Relaxed surfaces of Hf2Pb (I4/mcm)

Miller indices refer to the conventional cell with roughly a = 6.9 Å, c = 5.8 Å. A slab's termination, or an adsorbate's site, needn't be the most stable one. Unless it was free, the lattice is the bulk crystal's, which may come from another functional.

A (323) slab (32 Hf and 16 Pb atoms), relaxed in r2SCAN:
48
Lattice="9.0083 0 0 -0.8131 11.2872 0 0 0 25.4643" pbc="T T F"
Pb 4.203 0.339 7.611
Pb 6.047 4.999 7.764
Pb 1.38 6.599 7.77
Hf 2.968 4.204 7.864
Pb 8.93 0.822 8.44
Hf 1.168 9.52 8.494
Hf -0.155 3.869 8.638
Hf 5.888 9.796 8.659
Hf 6.113 2.121 9.13
Hf 7.555 7.289 9.068
Hf 4.184 7.327 9.587
Hf 2.468 1.776 9.777
Pb 4.448 4.347 10.321
Hf 3.335 10.44 10.411
Hf 1.5 5.228 10.579
Pb 7.196 0.09 11.02
Hf 0.183 10.363 11.043
Hf 7.239 4.988 11.071
Hf 8.757 2.541 11.463
Pb -0.069 7.516 11.641
Hf 5.945 8.42 11.698
Hf 5.416 2.241 12.286
Pb 2.578 3.194 12.361
Hf 2.724 8.155 12.401
Hf 4.219 5.726 13.063
Pb 4.366 10.687 13.103
Hf 2.341 0.352 13.178
Hf 0.999 5.46 13.766
Pb 7.013 6.364 13.823
Hf 8.008 0.052 14.001
Pb 0.561 2.503 14.444
Hf 6.76 3.518 14.422
Hf -0.295 8.892 14.393
Hf 5.444 8.652 14.886
Hf 3.609 3.44 15.053
Pb 2.495 9.533 15.143
Hf 5.289 0.817 15.687
Hf 2.759 6.553 15.877
Hf 1.644 0.472 16.334
Hf 8.397 6.591 16.396
Hf 1.056 4.084 16.806
Hf 7.099 10.011 16.826
Pb 7.835 1.771 17.025
Hf 5.776 4.36 16.97
Hf 3.976 9.676 17.6
Pb 5.563 7.281 17.694
Pb 0.897 8.881 17.701
Pb 3.554 2.254 17.853

A (112) slab (20 Hf and 10 Pb atoms), relaxed in r2SCAN:
30
Lattice="5.68 0 0 0 9.7877 0 0 0 26.4048" pbc="T T F"
Pb 2.471 4.982 7.7
Pb 2.471 9.7 7.7
Hf 0.919 2.447 8.06
Hf 5.342 5.777 8.545
Hf 5.342 8.904 8.545
Hf 3.868 2.447 9.148
Hf 2.158 7.341 9.804
Hf 0.779 0.972 10.709
Hf 0.779 3.922 10.709
Pb 3.543 4.912 10.693
Pb 3.543 9.77 10.693
Hf 5.333 7.341 11.348
Hf 3.598 2.447 12.517
Pb 5.122 4.966 13.202
Hf 2.282 5.912 13.202
Hf 2.282 8.769 13.202
Pb 5.122 9.716 13.202
Hf 0.966 2.447 13.887
Hf 4.911 7.341 15.057
Hf 3.785 0.972 15.696
Hf 3.785 3.922 15.696
Pb 1.021 4.912 15.712
Pb 1.021 9.77 15.712
Hf 2.407 7.341 16.601
Hf 0.697 2.447 17.257
Hf 4.902 5.777 17.86
Hf 4.902 8.904 17.86
Hf 3.646 2.447 18.345
Pb 2.093 4.982 18.705
Pb 2.093 9.7 18.705

A (201) slab (28 Hf and 14 Pb atoms), relaxed in r2SCAN:
42
Lattice="6.921 0 0 0 13.4499 0 0 0 24.1719" pbc="T T F"
Pb 3.12 3.238 7.12
Pb 0.34 9.963 7.12
Hf 6.004 0.894 7.841
Hf 4.377 7.619 7.841
Hf 5.42 4.784 8.101
Hf 4.961 11.508 8.101
Pb 3.205 0.475 8.554
Pb 0.255 7.2 8.554
Hf 2.591 5.36 9.158
Hf 0.869 12.085 9.158
Hf 1.04 2.227 9.449
Hf 2.42 8.952 9.449
Hf 4.382 2.861 10.324
Hf 5.999 9.586 10.324
Pb 0.028 4.87 10.608
Pb 3.432 11.595 10.608
Hf 4.607 6.64 10.704
Hf 5.774 13.364 10.704
Hf 2.409 0.666 11.907
Hf 1.051 7.391 11.907
Pb 6.762 2.325 12.086
Pb 3.62 9.05 12.086
Hf 2.409 3.984 12.265
Hf 1.051 10.709 12.265
Hf 5.774 4.736 13.468
Hf 4.607 11.461 13.468
Pb 3.432 6.505 13.563
Pb 0.028 13.23 13.563
Hf 4.382 1.789 13.848
Hf 5.999 8.514 13.848
Hf 1.04 2.424 14.723
Hf 2.42 9.149 14.723
Hf 0.869 6.016 15.014
Hf 2.591 12.74 15.014
Pb 3.205 4.175 15.618
Pb 0.255 10.9 15.618
Hf 4.961 6.592 16.071
Hf 5.42 13.317 16.071
Hf 6.004 3.756 16.331
Hf 4.377 10.481 16.331
Pb 3.12 1.413 17.051
Pb 0.34 8.138 17.051

A (211) slab (20 Hf and 10 Pb atoms), relaxed in r2SCAN with the first 10 atoms held:
30
Lattice="5.68 0 0 -1.2896 8.9155 0 0 0 27.272" pbc="T T F"
Hf 4.818 4.454 11.312
Pb 2.195 8.487 11.591
Pb 0.732 6.411 12.954
Hf 5.079 1.529 13.233
Hf 2.108 3.785 13.481
Hf 3.572 6.96 13.791
Hf 1.891 0.301 14.039
Pb 4.948 4.334 14.318
Pb 3.485 2.258 15.681
Hf 0.862 6.291 15.96
Pb 2.308 6.019 7.071
Hf 0.772 0.487 8.025
Pb 0.618 3.661 8.16
Hf 3.418 3.302 8.375
Hf -0.808 6.264 8.553
Hf 2.215 8.461 8.704
Pb 5.015 1.723 10.235
Hf 2.243 5.56 10.426
Hf -0.662 7.959 10.838
Hf 2.114 2.227 11.023
Hf 3.566 8.518 16.249
Hf 0.662 2.786 16.434
Hf 3.437 5.185 16.846
Pb 1.954 0.107 17.037
Hf 3.465 2.285 18.568
Hf 0.808 4.481 18.719
Hf 2.262 7.443 18.897
Pb -0.618 7.084 19.112
Hf 0.518 1.343 19.247
Pb 3.372 4.727 20.201

A (213) slab (28 Hf and 14 Pb atoms), relaxed in r2SCAN with the first 18 atoms held:
42
Lattice="5.68 0 0 -1.4635 14.8902 0 0 0 26.245" pbc="T T F"
Hf 2.065 6.324 10.766
Hf 0.819 2.803 10.915
Pb 3.659 3.789 11.081
Pb 3.659 8.615 11.898
Hf 0.819 9.601 12.065
Hf -0.428 6.079 12.214
Hf 3.528 1.085 12.399
Hf 0.819 12.453 12.547
Pb 3.659 13.44 12.714
Pb 5.122 3.375 13.531
Hf 2.282 4.361 13.698
Hf 1.036 0.84 13.846
Hf 3.528 10.735 14.031
Hf 2.282 7.214 14.18
Pb -0.558 8.2 14.347
Pb -0.558 13.025 15.164
Hf 2.282 14.012 15.33
Hf 1.036 10.49 15.479
Pb 1.229 14.101 7.272
Hf 1.069 1.671 8.073
Hf 4.153 13.337 8.103
Pb 2.526 4.323 8.187
Pb 2.469 8.929 8.923
Hf 4.025 1.609 9.132
Hf -0.266 5.007 9.112
Hf 0.795 11.382 9.468
Hf -0.315 8.065 9.626
Pb 2.17 13.822 10.2
Hf -0.576 14.8 10.528
Hf 3.855 11.305 10.658
Hf 4.926 5.51 15.587
Hf 3.677 2.015 15.717
Pb 0.931 2.993 16.045
Hf 3.416 8.749 16.619
Hf 2.306 5.433 16.777
Hf 0.54 0.315 17.113
Hf 3.367 11.808 17.133
Pb 0.632 7.885 17.322
Hf 4.628 3.478 18.142
Pb 0.575 12.491 18.058
Hf 3.495 0.253 18.172
Pb 1.871 2.714 18.973

A (101) slab (16 Hf and 8 Pb atoms), relaxed in r2SCAN:
24
Lattice="5.68 0 0 -1.4635 5.4882 0 0 0 31.4113" pbc="T T F"
Pb 0.918 3.719 7.425
Hf 3.868 2.618 7.887
Hf 0.729 0.539 8.636
Hf 3.749 0.077 9.705
Pb 2.009 2.664 10.168
Hf -0.757 3.559 10.53
Hf 0.859 0.547 12.017
Pb 3.681 1.491 12.304
Hf 2.135 3.992 12.928
Hf -0.492 3.417 14.077
Pb 5.051 0.463 14.657
Hf 2.216 1.361 14.972
Hf 2.349 3.86 16.44
Pb -0.486 4.758 16.754
Hf 5.056 1.804 17.335
Hf 2.43 1.229 18.483
Pb 0.884 3.73 19.107
Hf 3.705 4.674 19.394
Hf -0.359 1.662 20.882
Pb 2.556 2.557 21.244
Hf 0.815 5.144 21.706
Hf 3.836 4.682 22.776
Hf 0.696 2.603 23.525
Pb 3.646 1.502 23.987

A (111) slab (24 Hf and 12 Pb atoms), relaxed in r2SCAN with the first 16 atoms held:
36
Lattice="9.0083 0 0 3.6911 8.2174 0 0 0 26.1936" pbc="T T F"
Hf 9.036 2.932 11.061
Pb 6.24 4.038 11.231
Pb 12.59 8.146 11.231
Hf 6.103 1.035 11.401
Hf 2.686 0.546 12.164
Hf 7.949 6.335 12.164
Hf 4.531 5.847 12.927
Pb 4.395 2.844 13.097
Pb 10.744 6.952 13.097
Hf 10.607 3.949 13.267
Hf 8.762 1.032 14.03
Hf 7.19 3.461 14.03
Hf 5.345 0.544 14.792
Pb 2.549 1.649 14.962
Pb 8.899 5.758 14.962
Hf 6.103 6.864 15.132
Pb 3.511 5.184 7.9
Hf 10.119 3.633 8.177
Hf 7.462 0.195 8.709
Hf 5.894 2.619 8.709
Pb 1.694 0.948 8.817
Pb 7.91 5.266 8.818
Hf 8.111 8.163 9.457
Hf 5.356 6.38 9.781
Hf 3.272 3.185 10.371
Hf 10.597 5.787 10.371
Hf 4.542 4.008 15.823
Hf 11.867 6.611 15.823
Hf 9.782 3.416 16.413
Hf 7.027 1.632 16.737
Pb 0.745 0.63 17.377
Pb 7.229 4.53 17.376
Hf 3.986 1.384 17.484
Hf 9.245 7.176 17.484
Hf 5.02 6.163 18.017
Pb 2.619 4.612 18.293

A (100) slab (20 Hf and 10 Pb atoms), relaxed in r2SCAN:
30
Lattice="5.7663 0 0 0 6.921 0 0 0 32.3024" pbc="T T F"
Pb 1.442 0 7.173
Pb 1.442 3.46 8.038
Hf 5.198 1.317 8.895
Hf 3.452 5.604 8.895
Hf 2.278 1.286 10.173
Hf 0.605 5.634 10.173
Pb 4.325 3.46 10.869
Hf 5.752 1.032 12.044
Hf 2.898 5.889 12.044
Hf 2.714 2.468 13.293
Hf 0.17 4.453 13.293
Pb 1.442 0 14.443
Pb 4.325 0 14.47
Hf 0.075 2.463 15.39
Hf 2.808 4.458 15.39
Hf 2.808 0.998 16.913
Hf 0.075 5.923 16.913
Pb 4.325 3.46 17.832
Pb 1.442 3.46 17.86
Hf 0.17 0.993 19.01
Hf 2.714 5.928 19.01
Hf 2.898 2.428 20.259
Hf 5.752 4.493 20.259
Pb 4.325 0 21.434
Hf 0.605 2.174 22.129
Hf 2.278 4.747 22.129
Hf 3.452 2.143 23.408
Hf 5.198 4.778 23.408
Pb 1.442 0 24.264
Pb 1.442 3.46 25.13
